Relaxed point defects in SrWO4 (I41/a)

Each is one defect in a periodic cell, named by the atoms that it adds and removes. Nearby atoms may have rearranged, and its site needn't be the most stable one. Unless it was free, the lattice is the bulk crystal's, which may come from another functional.

One interstitial Cl atom (ClO112Sr28W28, charge -1), loosely relaxed in r2SCAN:
169
Lattice="0 -5.432 -11.9339 -2.716 13.5799 -5.9669 13.5799 -2.716 5.9669" pbc="T T T"
O 0.799 5.482 -15.466
O -0.693 8.049 -15.404
O 3.535 5.685 -14.665
O -1.911 5.55 -14.379
Sr 5.378 4.141 -13.466
Sr 0.014 -1.35 -13.408
Sr -0.023 4.104 -13.438
W 2.692 6.679 -13.403
O 1.061 6.303 -12.692
O 3.955 2.088 -12.492
O 1.423 0.615 -12.439
O 3.015 4.718 -12.367
O 6.964 6.035 -12.424
O 3.969 7.371 -12.324
O -1.53 7.617 -12.349
O 7.29 3.222 -11.614
O 1.483 -2.129 -11.424
O 4.011 -0.571 -11.365
O 9.681 4.833 -11.377
O -1.545 4.887 -11.449
O -1.387 10.274 -11.435
O 0.953 3.39 -11.289
O 1.444 8.75 -11.312
W 2.536 4.012 -10.726
Cl 5.01 4.298 -10.659
W 8.341 4.085 -10.461
Sr -0.004 6.764 -10.461
Sr 0.072 -4.058 -10.411
Sr 5.479 -4.075 -10.415
W 2.741 -1.378 -10.394
W 8.15 -1.313 -10.385
Sr 0 1.334 -10.392
Sr 5.391 1.42 -10.423
Sr 10.913 1.374 -10.424
Sr 5.553 6.96 -10.354
O 3.095 2.569 -9.756
O 2.098 5.372 -9.652
O 7.506 5.375 -9.534
O 3.516 -2.676 -9.429
O 8.922 -2.585 -9.387
O 1.911 -0.161 -9.38
O 7.35 -0.031 -9.416
O 9.011 2.806 -9.396
O -1.939 8.233 -9.426
O 3.551 8.252 -9.358
O 10.077 -0.058 -8.45
O -0.717 10.77 -8.451
O 4.892 -5.441 -8.361
O 0.818 -2.68 -8.399
O 6.237 -2.595 -8.439
O 11.65 -2.625 -8.444
O 4.642 -0.057 -8.439
O -0.731 5.352 -8.433
O 10.122 5.367 -8.434
O 0.816 8.214 -8.45
O 6.292 8.298 -8.393
O 0.665 2.753 -8.323
O 6.169 2.851 -8.339
O 4.823 5.504 -8.176
W 10.83 -1.36 -7.471
W 5.437 -1.332 -7.457
Sr 2.704 1.405 -7.487
Sr 2.74 6.751 -7.456
W 0.047 9.492 -7.457
Sr 2.811 -4.179 -7.421
Sr 8.108 -4.126 -7.447
W 0.046 -1.383 -7.435
Sr 8.134 1.39 -7.436
W -0.034 4.081 -7.377
W 10.849 4.081 -7.423
Sr 8.173 6.771 -7.431
W 5.464 9.532 -7.396
W 5.478 4.119 -7.278
O 12.198 -6.022 -6.451
O 4.181 -2.135 -6.469
O 9.554 -2.133 -6.482
O 1.304 -0.568 -6.451
O 12.075 -0.592 -6.451
O 9.535 3.326 -6.466
O -1.219 8.718 -6.456
O 1.332 10.27 -6.483
O 6.698 -0.564 -6.442
O 4.113 3.331 -6.413
O 1.301 4.843 -6.447
O 4.187 8.714 -6.44
O 6.8 4.847 -6.31
O 4.143 0.605 -5.452
O -1.238 6.007 -5.464
O 1.304 7.55 -5.46
O -1.223 11.439 -5.488
O 9.626 -4.789 -5.442
O 6.741 -3.356 -5.437
O 12.189 -3.312 -5.444
O 9.515 0.612 -5.42
O 1.252 2.148 -5.44
O 6.673 2.175 -5.448
O 4.172 6.009 -5.417
O 9.574 6.043 -5.416
O 6.727 7.57 -5.436
Sr 2.747 -1.362 -4.48
Sr 8.16 -1.365 -4.463
W 5.423 1.365 -4.454
W 10.825 1.361 -4.451
W 0.024 6.795 -4.464
W 10.905 6.794 -4.48
Sr 2.744 9.511 -4.486
W 0.049 12.213 -4.495
W 5.468 -4.078 -4.401
W 10.914 -4.053 -4.437
W 0.005 1.354 -4.437
Sr 2.712 4.06 -4.449
Sr 8.187 4.095 -4.395
W 5.455 6.791 -4.442
Sr 8.186 9.492 -4.438
O 11.661 -5.362 -3.467
O 4.724 -2.756 -3.452
O 10.147 -2.754 -3.473
O 0.822 0.08 -3.475
O 6.227 0.087 -3.49
O 11.623 0.077 -3.494
O 0.787 5.519 -3.46
O -0.771 8.074 -3.495
O 4.666 8.066 -3.459
O 10.168 8.089 -3.495
O 6.266 10.971 -3.456
O 4.655 2.624 -3.437
O 10.094 2.638 -3.42
O 6.209 5.518 -3.439
O 12.809 -2.849 -2.461
O 3.528 0.087 -2.477
O 8.94 0.088 -2.465
O 1.948 2.633 -2.456
O 7.381 2.65 -2.456
O 3.485 5.44 -2.481
O 1.923 8.042 -2.533
O 7.409 8.073 -2.452
O 7.424 -2.776 -2.44
O 8.871 5.533 -2.395
W 2.693 6.754 -1.551
Sr 5.472 -1.339 -1.478
Sr 10.9 -1.349 -1.464
W 2.765 1.37 -1.483
W 8.172 1.373 -1.48
Sr 10.867 4.108 -1.457
Sr 10.938 9.5 -1.5
Sr 5.464 4.104 -1.444
W 8.172 6.841 -1.395
O 12.35 -4.863 -0.469
O 1.515 0.582 -0.475
O 6.892 0.6 -0.501
O 4.043 2.143 -0.493
O 9.439 2.144 -0.476
O 9.599 7.52 -0.542
O 9.462 -3.286 -0.443
O 12.237 0.626 -0.43
O 6.896 6.037 -0.41
O 6.934 -2.138 0.458
O 12.321 -2.137 0.529
O 4.065 -0.589 0.512
O 9.469 -0.612 0.511
O 6.903 3.318 0.545
O 9.445 4.866 0.563
W 8.178 -1.362 1.496
Sr 10.833 1.372 1.534
O 7.485 0.008 2.406
O 12.802 -0.089 2.525
O 11.706 -2.625 3.483
O 10.121 -0.042 3.531
W 10.928 -1.341 4.467

One interstitial Cl atom (ClO112Sr28W28, charge +1), loosely relaxed in r2SCAN:
169
Lattice="0 -5.432 -11.9339 -2.716 13.5799 -5.9669 13.5799 -2.716 5.9669" pbc="T T T"
Cl -2.39 6.653 -17.011
W 0.49 7.002 -15.981
O -0.677 8.206 -15.383
O 1.087 5.516 -15.141
O 3.592 5.423 -14.373
O -1.941 5.492 -14.342
W 2.688 6.688 -13.514
Sr -0.012 4.002 -13.39
O 1.428 0.563 -12.463
O 3.988 2.102 -12.459
O 6.831 6.008 -12.47
O 3.885 7.566 -12.547
O 1.494 5.964 -12.415
O -1.425 7.58 -12.422
O 1.428 -2.133 -11.452
O 4 -0.611 -11.454
O 9.278 4.84 -11.466
O 1.401 8.741 -11.466
O 1.441 3.274 -11.444
O 6.758 3.281 -11.408
O -1.447 4.842 -11.438
O 3.995 4.833 -11.446
O -1.452 10.302 -11.449
Sr 0.002 -4.017 -10.477
W 2.714 -1.367 -10.465
Sr -0.001 1.33 -10.457
Sr 5.405 1.321 -10.462
W 2.714 4.062 -10.458
Sr 5.384 6.784 -10.476
Sr 10.823 1.208 -10.396
W 8.029 4.028 -10.415
Sr 0.002 6.784 -10.445
O 8.88 -2.663 -9.488
O 3.49 -2.634 -9.463
O 1.957 -0.081 -9.478
O 7.381 -0.089 -9.476
O 3.489 2.789 -9.467
O 8.837 2.753 -9.471
O 1.936 5.339 -9.472
O -1.952 8.24 -9.488
O 3.442 8.203 -9.5
O 7.297 5.323 -9.431
O 4.504 -5.638 -8.617
O 11.613 -2.656 -8.458
O 0.753 -2.622 -8.478
O 4.668 -0.085 -8.455
O 0.768 2.794 -8.482
O 6.197 2.802 -8.487
O -0.778 5.349 -8.47
O 10.106 5.302 -8.467
O 4.635 5.36 -8.468
O 0.729 8.241 -8.457
O 6.188 8.214 -8.504
O 6.191 -2.649 -8.444
O 10.063 -0.128 -8.434
O -0.788 10.852 -8.409
Sr 8.13 -4.081 -7.485
W 5.43 -1.359 -7.459
W -0.02 -1.349 -7.481
Sr 8.128 1.345 -7.454
Sr 2.714 1.36 -7.491
W -0.002 4.069 -7.486
W 5.42 4.078 -7.493
Sr 2.692 6.784 -7.49
Sr 8.141 6.775 -7.496
W 0.004 9.546 -7.462
W 5.419 9.492 -7.514
Sr 2.687 -3.986 -7.42
W 10.848 -1.398 -7.444
W 10.86 4.064 -7.411
O 12.12 -6.056 -6.533
O 9.568 -2.18 -6.467
O 4.153 -2.122 -6.461
O 1.266 -0.582 -6.499
O 6.716 -0.594 -6.481
O 12.128 -0.623 -6.46
O 4.151 3.3 -6.499
O 9.565 3.272 -6.458
O 6.699 4.842 -6.499
O 1.264 4.861 -6.498
O 4.149 8.715 -6.52
O -1.286 8.824 -6.453
O 1.307 10.283 -6.482
O 1.251 2.172 -5.562
O 9.604 5.957 -5.56
O 9.561 -4.883 -5.505
O 6.686 -3.326 -5.493
O 12.12 -3.342 -5.501
O 4.146 0.581 -5.491
O 9.583 0.562 -5.481
O 6.692 2.122 -5.484
O 4.157 6.018 -5.486
O -1.293 6.056 -5.473
O 1.275 7.567 -5.482
O 6.713 7.555 -5.504
O -0.825 11.395 -4.977
W -0.024 1.395 -4.576
Sr 8.084 9.505 -4.558
W 5.397 -4.077 -4.503
W 10.834 -4.1 -4.513
Sr 8.139 -1.371 -4.494
Sr 2.72 -1.342 -4.493
W 5.42 1.347 -4.492
W 10.854 1.343 -4.488
Sr 8.134 4.048 -4.503
Sr 2.711 4.076 -4.517
W 0.004 6.793 -4.486
W 5.444 6.773 -4.507
W 10.845 6.76 -4.547
Sr 2.767 9.431 -4.509
O 0.772 0.12 -3.597
O 10.017 8.026 -3.587
O 11.615 -5.38 -3.53
O 4.632 -2.806 -3.498
O 10.072 -2.821 -3.519
O 6.2 0.064 -3.516
O 11.633 0.069 -3.503
O 4.64 2.62 -3.5
O 10.078 2.616 -3.494
O 0.761 5.496 -3.515
O 6.22 5.498 -3.513
O 4.674 8.048 -3.513
O -0.763 8.064 -3.478
O 6.181 10.948 -3.517
O 1.939 2.663 -2.558
O 7.369 8.048 -2.556
O 7.348 -2.815 -2.531
O 12.79 -2.797 -2.512
O 3.505 0.075 -2.521
O 8.914 0.071 -2.512
O 7.358 2.625 -2.517
O 3.485 5.486 -2.508
O 8.93 5.47 -2.53
O 1.943 8.034 -2.513
Sr 10.73 9.557 -1.808
W 2.723 1.385 -1.575
W 8.136 6.759 -1.571
Sr 5.45 -1.361 -1.526
Sr 10.841 -1.355 -1.528
W 8.151 1.36 -1.529
Sr -0.005 4.054 -1.534
Sr 5.423 4.074 -1.538
Sr 10.874 4.083 -1.529
W 2.712 6.762 -1.516
Sr 5.446 9.451 -1.508
O 9.408 -3.304 -0.561
O 1.435 0.618 -0.617
O 9.39 7.545 -0.571
O 12.284 -4.854 -0.535
O 6.884 0.592 -0.522
O 12.294 0.593 -0.525
O 3.981 2.129 -0.537
O 9.425 2.141 -0.543
O 6.867 6.019 -0.546
O 12.28 -2.124 0.425
O 6.87 3.334 0.447
O 6.866 -2.156 0.471
O 9.398 -0.573 0.487
O 9.447 4.826 0.486
O 4.222 -0.555 0.602
Sr 5.51 1.481 1.441
W 8.12 -1.357 1.466
Sr 10.847 1.368 1.453
W 8.148 4.072 1.461
O 12.784 -0.073 2.413
O 7.29 -0.114 2.47
O 11.558 -2.616 3.398
O 10.045 -0.06 3.455
W 10.807 -1.355 4.429

One interstitial Cl atom (ClO112Sr28W28, atomic moments summing to 0.9 μB), loosely relaxed in r2SCAN:
169
Lattice="0 -5.432 -11.9339 -2.716 13.5799 -5.9669 13.5799 -2.716 5.9669" pbc="T T T"
O 0.756 5.517 -15.439
O -0.775 8.088 -15.433
O -1.946 5.543 -14.453
O 3.463 5.481 -14.41
Sr -0.036 4.093 -13.452
W 2.694 6.776 -13.44
O 1.425 0.613 -12.472
O 3.925 2.198 -12.502
O 6.846 6.048 -12.458
O -1.469 7.553 -12.479
O 1.415 6.02 -12.442
O 3.962 7.552 -12.44
O 4.006 -0.565 -11.472
O 9.409 4.95 -11.481
O -1.446 10.289 -11.451
O 1.447 -2.095 -11.447
O 1.4 3.342 -11.449
O 6.876 3.389 -11.353
O -1.433 4.841 -11.431
O 3.971 4.858 -11.435
O 1.418 8.765 -11.447
Sr 0.02 -4.016 -10.451
W 2.743 -1.342 -10.466
Sr 0.021 1.374 -10.451
Sr 5.204 1.495 -10.515
W 2.663 4.128 -10.456
Sr -0.035 6.817 -10.466
Sr 10.841 1.35 -10.445
W 8.151 4.238 -10.42
Sr 5.397 6.82 -10.443
Cl 7.88 0.872 -10.132
O 3.509 -2.632 -9.492
O 2 -0.048 -9.475
O 1.903 5.416 -9.474
O 7.371 5.544 -9.483
O -1.962 8.238 -9.471
O 3.418 2.854 -9.445
O 3.456 8.229 -9.445
O 9.018 3.144 -9.303
O 7.398 -0.949 -8.726
O 4.632 -5.539 -8.472
O 0.811 -2.582 -8.47
O 4.743 -0.078 -8.485
O 0.789 2.811 -8.47
O -0.772 5.362 -8.467
O 4.635 5.384 -8.458
O 0.746 8.242 -8.464
O 6.188 8.262 -8.46
O -0.786 10.8 -8.462
O 11.624 -2.645 -8.445
O 10.098 -0.138 -8.426
O 6.161 2.839 -8.447
O 10.122 5.495 -8.431
O 6.121 -2.847 -8.284
Sr 2.722 -4.049 -7.478
W 5.481 -1.353 -7.455
W 0.018 -1.325 -7.472
W 0.012 4.087 -7.483
W 5.407 4.117 -7.453
W 10.827 4.114 -7.524
Sr 2.694 6.812 -7.466
Sr 8.146 6.853 -7.456
W -0.025 9.518 -7.471
W 5.42 9.526 -7.456
Sr 8.156 -4.157 -7.428
W 10.883 -1.383 -7.414
Sr 2.739 1.364 -7.449
Sr 8.139 1.403 -7.339
O 12.153 -5.983 -6.471
O 9.58 -2.162 -6.462
O 4.117 -2.031 -6.519
O 1.287 -0.554 -6.472
O 4.138 3.333 -6.461
O 9.583 3.349 -6.48
O 1.296 4.847 -6.493
O 6.712 4.881 -6.491
O -1.311 8.749 -6.488
O 4.142 8.744 -6.473
O 1.253 10.284 -6.479
O 12.159 -0.576 -6.448
O 6.585 -0.549 -6.288
O 12.139 -3.268 -5.484
O 9.597 0.571 -5.47
O 1.299 2.137 -5.47
O -1.229 6.001 -5.498
O 4.143 6.044 -5.488
O 9.561 6.058 -5.464
O 1.278 7.571 -5.482
O 6.689 7.609 -5.492
O -1.307 11.462 -5.472
O 9.591 -4.849 -5.442
O 6.705 -3.313 -5.442
O 4.106 0.641 -5.416
O 6.7 2.167 -5.441
W 5.411 -4.069 -4.468
W 10.871 -4.047 -4.481
Sr 8.135 -1.376 -4.469
Sr 2.714 -1.345 -4.479
W 0.022 1.362 -4.484
W 5.425 1.37 -4.455
W 10.873 1.353 -4.479
Sr 2.719 4.081 -4.483
Sr 8.145 4.1 -4.49
W 0.007 6.798 -4.485
W 5.418 6.827 -4.504
W 10.855 6.811 -4.486
Sr 2.699 9.519 -4.494
Sr 8.162 9.553 -4.51
W -0.021 12.23 -4.486
O 11.665 -5.293 -3.475
O 4.643 -2.779 -3.491
O 10.098 -2.775 -3.487
O 0.78 0.077 -3.495
O 11.652 0.088 -3.478
O 10.092 2.634 -3.503
O 4.666 2.653 -3.468
O 0.777 5.519 -3.487
O 6.203 5.546 -3.529
O -0.796 8.072 -3.517
O 4.637 8.086 -3.494
O 10.087 8.083 -3.484
O 6.198 10.932 -3.51
O 6.194 0.108 -3.442
O 1.883 8.069 -2.55
O 7.389 8.166 -2.583
O 7.358 -2.785 -2.483
O 12.834 -2.757 -2.492
O 8.907 0.039 -2.52
O 3.486 0.09 -2.478
O 7.391 2.647 -2.484
O 1.959 2.651 -2.479
O 3.487 5.528 -2.513
O 8.9 5.505 -2.515
W 2.679 6.81 -1.559
W 8.107 6.839 -1.615
Sr 5.417 -1.353 -1.494
Sr 10.867 -1.345 -1.507
W 8.148 1.33 -1.532
W 2.728 1.373 -1.487
Sr 0.005 4.081 -1.499
Sr 5.447 4.093 -1.516
Sr 10.863 4.058 -1.507
Sr 5.44 9.533 -1.508
Sr 10.852 9.518 -1.498
O 6.737 6.14 -0.721
O 9.465 2.056 -0.576
O 12.321 -4.814 -0.515
O 9.423 -3.275 -0.515
O 1.44 0.606 -0.506
O 6.885 0.601 -0.49
O 12.329 0.577 -0.527
O 4.011 2.14 -0.496
O 9.361 7.527 -0.532
O 6.859 -2.138 0.481
O 12.312 -2.103 0.491
O 3.977 -0.582 0.491
O 9.425 -0.587 0.496
O 6.936 3.36 0.54
O 9.64 4.519 0.652
W 8.142 -1.372 1.471
Sr 5.434 1.331 1.504
Sr 10.935 1.313 1.453
W 8.26 3.877 1.596
O 8.896 2.412 2.367
O 7.35 -0.139 2.496
O 12.843 -0.075 2.478
O 11.651 -2.627 3.477
O 10.125 -0.1 3.472
W 10.883 -1.357 4.483
